Relaxed structures: Zr4CAs4

Biaxial strain was applied to Zr4CAs4 in the (001) plane. Positive strain is tensile. Indices refer to the conventional cell of the ordered crystal (I4/mmm). The atoms and the rest of the lattice relaxed, so that the only stress is the imposed one.

Zr4CAs4 (I4/mmm), -1.2% biaxial strain in the (001) plane, relaxed in PBEsol (VASP):
{"group": "I4/mmm", "cell": {"a": 4.583, "c": 21.952}, "sites": [["As", "4d", 0, 0.5, 0.25], ["As", "4e", 0, 0, 0.075], ["C", "2b", 0, 0, 0.5], ["Zr", "4c", 0, 0.5, 0], ["Zr", "4e", 0, 0, 0.1937]]}

Zr4CAs4 (I4/mmm), -2.4% biaxial strain in the (001) plane, relaxed in PBEsol (VASP):
{"group": "I4/mmm", "cell": {"a": 4.528, "c": 22.277}, "sites": [["As", "4d", 0, 0.5, 0.25], ["As", "4e", 0, 0, 0.075], ["C", "2b", 0, 0, 0.5], ["Zr", "4c", 0, 0.5, 0], ["Zr", "4e", 0, 0, 0.1919]]}

Zr4CAs4 (I4/mmm), -3.6% biaxial strain in the (001) plane, relaxed in PBEsol (VASP):
{"group": "I4/mmm", "cell": {"a": 4.472, "c": 22.578}, "sites": [["As", "4d", 0, 0.5, 0.25], ["As", "4e", 0, 0, 0.075], ["C", "2b", 0, 0, 0.5], ["Zr", "4c", 0, 0.5, 0], ["Zr", "4e", 0, 0, 0.1903]]}

Zr4CAs4 (I4/mmm), -3.6% biaxial strain in the (001) plane, other dimensions held, relaxed in PBEsol (VASP):
{"group": "I4/mmm", "cell": {"a": 4.472, "c": 21.559}, "sites": [["As", "4d", 0, 0.5, 0.25], ["As", "4e", 0, 0, 0.0751], ["C", "2b", 0, 0, 0.5], ["Zr", "4c", 0, 0.5, 0], ["Zr", "4e", 0, 0, 0.1924]]}
